Relaxed surfaces of Ti4Ag2O9 (P-3c1)

Miller indices refer to the conventional cell with roughly a = 5.2 Å, c = 14.4 Å. A slab's termination, or an adsorbate's site, needn't be the most stable one. Unless it was free, the lattice is the bulk crystal's, which may come from another functional.

A (0001) slab (8 Ag, 36 O and 16 Ti atoms), relaxed in r2SCAN:
60
Lattice="5.2304 0 0 0 9.0594 0 0 0 29.111" pbc="T T F"
Ag 4.036 0.072 7.151
O 4.401 4.041 7.376
O 2.261 8.048 7.366
Ag 3.358 6.008 7.573
O 0.446 1.236 7.668
Ti 5.22 3.009 8.441
Ti 1.493 8.965 8.677
O 0.699 4.378 9.719
O 4.014 2.653 9.81
O 0.933 7.566 9.754
O 3.117 9.013 9.778
O 1.278 1.774 9.927
O 3.675 6.3 9.901
Ti 0.115 6.007 10.553
Ti 2.886 1.541 10.814
Ti 2.862 7.522 11.145
Ti 0.311 3.027 11.282
O 4.993 4.663 12.042
O 1.63 6.389 11.959
O 4.429 7.166 12.099
O 2.493 0.141 12.187
O 4.382 1.855 12.168
O 1.922 2.694 12.157
Ag 0.274 9.029 12.945
Ag 2.882 4.633 13.028
Ti 0.255 6.079 13.569
Ti 2.885 1.46 13.714
O 0.877 4.534 14.442
O 1.262 1.708 14.544
O 1.323 7.285 14.514
O 3.877 2.822 14.567
O 3.938 6.304 14.597
O 3.492 9.055 14.669
Ti 0.27 3.069 15.397
Ti 2.87 7.51 15.542
Ag 0.267 8.956 16.083
Ag 2.889 4.56 16.166
O 1.767 2.674 16.943
O 5.109 4.389 16.924
O 4.537 1.836 16.954
O 1.813 6.424 17.012
O 2.377 8.926 17.069
O 4.245 7.2 17.152
Ti 2.926 1.502 17.829
Ti 0.247 6.067 17.965
Ti 0.271 2.989 18.297
Ti 2.73 7.582 18.558
O 3.893 2.755 19.184
O 1.06 7.289 19.21
O 1.399 1.877 19.301
O 0.502 4.576 19.332
O 3.314 0.151 19.392
O 3.548 6.023 19.356
Ti 4.108 4.624 20.434
Ti 2.605 1.521 20.67
O 3.061 3.294 21.443
Ag 0.743 7.581 21.537
O 1.786 0.489 21.735
O 4.876 5.541 21.745
Ag 1.421 4.457 21.96

A (0001) slab (4 Ag, 18 O and 8 Ti atoms), relaxed in r2SCAN with the first 11 atoms held:
30
Lattice="5.2304 0 0 -2.6152 4.5297 0 0 0 28.5005" pbc="T T F"
Ti 2.615 1.51 12.093
O 2.025 0 13.019
O -1.013 1.754 13.019
O 1.603 2.776 13.019
Ti 0 3.02 13.945
Ag 0 0 14.555
O 0.975 1.912 15.475
O -1.447 2.73 15.475
O 0.472 4.418 15.475
Ti 2.615 1.51 16.318
Ti 0 3.02 16.925
Ag 0 0 7.75
O -0.98 1.82 8.386
O 1.528 2.771 8.386
O -0.549 4.468 8.386
Ti 2.615 1.51 9.199
Ti 0 3.02 9.555
O 3.096 0.099 10.649
O 1.153 1.799 10.649
O 3.596 2.632 10.649
Ag 0 0 11.302
O 2.189 0.1 17.839
O 4.049 1.846 17.839
O 1.607 2.584 17.839
Ag 0 0 18.637
Ti 2.615 1.51 19.256
O 3.294 0.071 20.296
O 1.03 1.642 20.296
O 3.522 2.817 20.296
Ti 0 3.02 20.768

A (10-14) slab (16 Ag, 72 O and 32 Ti atoms), relaxed in r2SCAN with the first 50 atoms held:
120
Lattice="5.2304 0 0 0 23.1509 0 0 0 25.9785" pbc="T T F"
O 2.143 5.286 10.997
O 3.087 16.862 10.997
Ti 2.615 3.492 11.347
Ti 2.615 7.333 11.325
O 3.628 8.9 11.261
Ti 2.615 15.068 11.347
Ti 2.615 18.909 11.325
O 1.603 20.476 11.261
Ag 2.615 11.229 11.372
Ag 2.615 22.805 11.372
Ti 0 1.933 11.812
Ag 0 5.771 11.787
Ti 0 9.668 11.834
Ti 0 13.509 11.812
Ag 0 17.347 11.787
Ti 0 21.243 11.834
O 1.013 8.101 11.897
O 4.218 19.676 11.897
O 0.472 0.139 12.161
O 4.758 11.714 12.161
O 4.256 3.703 12.257
O 0.975 15.278 12.257
O 1.447 3.063 12.766
O 3.784 14.638 12.766
O 3.205 6.728 12.989
O 2.025 18.303 12.989
O 1.447 10.393 13.212
O 3.784 21.969 13.212
O 4.256 9.753 13.722
O 0.975 21.328 13.722
O 4.758 1.741 13.817
O 0.472 13.317 13.817
Ti 0 3.788 14.144
O 1.013 5.355 14.081
Ti 0 15.363 14.144
O 4.218 16.931 14.081
Ag 0 7.684 14.192
Ti 0 11.523 14.166
Ag 0 19.26 14.192
Ti 0 23.098 14.166
Ag 2.615 2.226 14.606
Ti 2.615 9.963 14.632
Ag 2.615 13.802 14.606
Ti 2.615 21.539 14.632
O 3.628 4.556 14.717
Ti 2.615 6.123 14.654
O 1.603 16.131 14.717
Ti 2.615 17.698 14.654
O 2.143 8.169 14.981
O 3.087 19.745 14.981
O 1.671 2.203 7.551
O 3.707 6.371 7.634
O 1.509 17.831 7.569
O 5.083 9.122 7.997
O 4.231 17.085 7.974
O 0.122 20.463 8.022
O 4.005 0.51 8.207
Ag 5.094 3.247 8.231
O 0.948 5.468 8.183
O 1.158 12.298 8.225
Ag 2.836 9.009 8.511
Ti 0.06 18.674 8.502
Ti 5.188 6.99 8.558
Ti 0.017 10.821 8.65
Ti 5.136 22.353 8.64
Ag 0.002 15.342 8.838
Ti 2.628 17.267 8.836
Ag 2.5 20.908 8.826
Ti 2.493 1.631 8.884
Ti 2.641 5.555 8.947
O 3.66 11.707 8.856
O 1.522 23.017 9.022
O 2.244 15.067 9.098
O 3.174 3.778 9.223
Ti 2.445 13.157 9.151
O 3.49 18.905 9.429
O 1.711 7.412 9.509
O 4.158 6.633 10.027
O 1.079 18.197 9.975
O 0.69 10.381 10.257
O 4.487 21.823 10.254
O 1.219 2.345 10.399
O 4.105 13.925 10.396
O 3.647 1.749 10.867
O 1.65 13.241 10.869
O 1.584 0.131 15.112
O 3.58 11.79 15.11
O 1.126 11.106 15.583
O 4.011 22.686 15.58
O 0.744 3.208 15.724
O 4.54 14.651 15.721
O 4.151 6.835 16.003
O 1.073 18.399 15.951
O 1.741 6.126 16.55
O 3.52 17.619 16.47
Ti 2.785 11.875 16.828
O 2.057 21.253 16.755
O 2.987 9.964 16.881
O 3.708 2.014 16.957
Ti 2.589 19.476 17.032
Ti 2.737 0.25 17.094
Ti 2.603 7.764 17.142
Ag 5.229 9.689 17.141
O 1.57 13.324 17.123
Ag 2.73 4.123 17.153
Ti 0.095 2.678 17.339
Ti 5.214 14.21 17.329
Ti 0.042 18.042 17.421
Ti 5.17 6.358 17.477
Ag 2.394 16.022 17.468
Ag 0.136 21.784 17.747
O 1.226 1.37 17.772
O 4.073 12.734 17.753
O 4.282 19.564 17.795
O 5.108 4.568 17.956
O 1 7.946 18.005
O 0.147 15.909 17.981
O 1.523 18.66 18.344
O 3.721 7.2 18.41
O 3.559 22.829 18.428

A (10-13) slab (16 Ag, 72 O and 32 Ti atoms), relaxed in r2SCAN with the first 48 atoms held:
120
Lattice="5.2304 0 0 2.6152 19.8075 0 0 0 28.7768" pbc="T T F"
O 6.833 17.417 11.611
Ti 5.23 12.777 11.722
Ag 2.615 15.096 11.833
Ag 5.23 8.981 12.293
Ti 2.615 11.3 12.404
O 1.013 6.66 12.515
O 3.784 0.066 12.586
O 3.59 13.115 12.593
O 4.758 3.046 12.768
Ti 5.23 5.118 12.801
O 4.641 16.213 12.887
Ti 2.615 7.501 12.973
O 2.143 9.574 13.006
O 6.399 12.554 13.188
O 3.59 19.312 13.181
O 3.628 5.959 13.259
Ti 5.23 1.319 13.37
Ag 2.615 3.638 13.481
Ag 2.615 17.331 13.941
Ti 5.23 19.65 14.052
O 1.64 1.657 14.241
O 4.062 8.416 14.234
O 6.833 15.01 14.163
O 3.087 11.396 14.416
Ti 2.615 13.468 14.449
O 5.82 4.756 14.535
Ti 5.23 15.851 14.621
O 5.703 17.924 14.653
O 4.062 1.096 14.836
O 1.64 7.854 14.829
O 4.218 14.309 14.906
Ti 2.615 9.669 15.017
Ag 5.23 11.988 15.128
Ag 2.615 5.874 15.589
Ti 5.23 8.192 15.7
O 3.628 3.553 15.811
O 6.205 10.007 15.888
O 3.784 16.766 15.882
Ti 2.615 2.01 16.096
O 4.758 19.745 16.064
O 2.025 13.106 16.183
Ti 5.23 4.394 16.269
O 4.758 6.466 16.301
O 3.784 9.446 16.483
O 6.205 16.204 16.477
O 1.013 2.852 16.554
Ti 5.23 18.019 16.665
Ag 5.23 0.53 16.776
O 4.178 1.075 7.39
O 4.106 15.026 7.605
O 2.727 17.713 7.647
O 3.115 3.862 7.908
Ag 5.255 4.433 7.884
O 1.683 0.506 8.126
O 6.174 10.936 8.127
Ti 2.656 19.53 8.06
O 6.851 14.288 8.236
Ag 5.176 18.079 8.231
Ti 2.924 2.059 8.297
Ti 2.669 15.861 8.408
Ag 2.717 12.149 8.647
O 3.787 9.42 9.045
Ti 5.196 14.467 8.996
O 1.211 3.072 9.238
O 2.314 6.222 9.275
O 6.087 16.368 9.32
Ti 5.313 10.657 9.527
O 4.675 12.707 9.571
Ti 2.645 8.208 9.661
O 7.232 19.396 9.721
Ti 2.623 4.507 9.837
O 3.674 2.378 9.942
O 3.662 15.698 9.936
O 6.266 8.89 9.982
Ag 5.295 6.696 10.082
Ag 2.579 0.455 10.642
Ti 5.35 2.927 10.787
O 4.248 4.736 10.76
O 6.629 11.523 10.942
O 4.21 18.114 10.86
O 5.667 14.519 11.061
Ti 5.232 16.522 11.075
O 3.343 7.815 11.297
O 0.57 1.254 11.407
O 1.47 4.235 11.412
Ti 2.639 18.877 11.407
O 4.208 10.985 11.52
Ag 5.16 14.052 17.047
Ti 2.644 16.581 17.302
O 1.544 5.263 17.458
O 4.133 11.951 17.501
O 6.819 18.419 17.633
O 3.294 1.543 17.776
O 5.769 8.22 17.811
Ti 5.104 10.246 17.907
Ti 2.59 12.667 17.963
O 4.343 4.595 18.074
O 3.005 15.056 18.115
O 4.024 17.884 18.13
Ti 5.24 6.465 18.381
O 6.678 11.387 18.382
Ag 2.489 8.815 18.783
Ti 2.554 5.11 18.975
Ag 5.368 2.948 19.143
O 5.99 14.43 19.116
O 3.577 6.671 19.151
Ti 7.629 18.812 19.291
O 0.979 0.549 19.371
Ti 2.6 1.396 19.426
O 4.314 9.944 19.351
O 2.468 3.191 19.793
O 1.097 5.911 19.784
O 3.34 13.319 19.898
O 7.405 17.092 19.904
O 3.697 0.007 20.098
Ti 2.404 14.972 20.134
Ag 5.1 17.364 20.155
Ti 5.023 14.038 20.547
O 4.081 15.513 20.928
O 6.577 14.398 21.511

A (11-20) slab (16 Ag, 72 O and 32 Ti atoms), relaxed in r2SCAN:
120
Lattice="9.0594 0 0 0 14.411 0 0 0 24.8822" pbc="T T F"
O 6.472 7.823 7.258
O 2.587 13.794 7.258
Ag 4.464 8.059 7.505
Ag 4.596 13.558 7.505
O 2.843 3.173 7.603
O 6.217 4.033 7.603
O 2.419 8.4 7.662
O 6.64 13.217 7.662
O 0 3.603 7.851
Ag 4.728 2.086 8.185
Ag 4.332 5.12 8.185
O 0.083 8.443 8.171
O 8.977 13.173 8.171
Ti 7.617 0.151 8.609
O 0.161 1.146 8.584
Ti 1.473 2.785 8.563
Ti 7.586 4.42 8.563
O 8.898 6.059 8.584
Ti 1.442 7.054 8.609
Ti 7.531 7.558 8.574
Ti 1.528 14.059 8.574
Ti 1.499 9.716 8.783
Ti 7.56 11.9 8.783
O 0 10.808 8.984
O 2.522 1.145 9.527
O 6.538 6.06 9.527
O 2.777 10.772 9.529
O 6.283 10.844 9.529
O 6.314 1.091 9.573
O 2.745 6.114 9.573
O 1.635 8.295 10.117
O 7.425 13.321 10.117
O 7.393 3.478 10.196
O 1.666 3.727 10.196
O 7.103 8.404 10.216
O 1.956 13.212 10.216
O 4.53 3.603 10.553
O 4.62 8.38 10.642
O 4.44 13.237 10.642
Ag 0.03 1.979 11.027
Ag 9.03 5.226 11.027
Ti 2.976 0.303 11.105
Ti 6.036 2.695 11.142
Ti 3.023 4.511 11.142
Ti 6.083 6.903 11.105
Ti 5.98 9.889 11.089
Ti 3.079 11.727 11.089
Ti 3.113 7.504 11.197
Ag 8.963 9.36 11.218
Ag 0.096 12.256 11.218
Ti 5.946 14.112 11.197
O 4.66 1.127 11.593
O 4.4 6.079 11.593
O 4.53 10.808 11.764
O 7.183 1.139 12.089
O 1.877 6.067 12.089
O 1.776 10.805 12.142
O 7.283 10.811 12.142
O 1.77 1.14 12.273
O 7.289 6.065 12.273
O 6.3 8.346 12.609
O 2.76 13.271 12.609
O 2.754 3.606 12.74
O 6.306 3.599 12.74
O 2.653 8.344 12.793
O 6.406 13.272 12.793
O 0 3.603 13.119
O 0.13 8.332 13.289
O 8.929 13.284 13.289
Ti 7.643 0.299 13.686
Ag 4.434 2.155 13.665
Ag 4.626 5.051 13.665
Ti 1.417 6.907 13.686
Ti 1.506 9.9 13.74
Ti 7.553 11.716 13.74
Ti 1.451 2.684 13.793
Ti 7.609 4.522 13.793
Ti 7.506 7.508 13.777
Ti 1.554 14.108 13.777
Ag 4.56 9.184 13.855
Ag 4.5 12.432 13.855
O 0.09 1.174 14.24
O 8.969 6.031 14.24
O 0 10.808 14.329
O 2.574 1.199 14.667
O 6.486 6.007 14.667
O 2.864 10.683 14.686
O 6.196 10.933 14.686
O 6.164 1.09 14.766
O 2.895 6.116 14.766
O 1.785 8.297 15.309
O 7.275 13.32 15.309
O 1.753 3.639 15.353
O 7.306 3.567 15.353
O 7.051 8.351 15.355
O 2.008 13.266 15.355
O 4.53 3.603 15.898
Ti 6.029 2.511 16.099
Ti 3.031 4.695 16.099
Ti 3.002 0.352 16.308
Ti 6.058 6.853 16.308
Ti 3.087 7.357 16.274
O 4.691 8.352 16.298
Ti 6.003 9.991 16.319
Ti 3.056 11.626 16.319
O 4.369 13.265 16.298
Ti 5.972 14.26 16.274
O 4.612 1.238 16.712
O 4.447 5.968 16.712
Ag 0.198 9.291 16.697
Ag 8.861 12.325 16.697
O 4.53 10.808 17.031
O 6.949 1.194 17.22
O 2.111 6.011 17.22
O 7.372 10.378 17.279
O 1.687 11.238 17.279
Ag 8.993 0.853 17.378
Ag 0.066 6.352 17.378
O 1.942 0.617 17.625
O 7.117 6.588 17.625
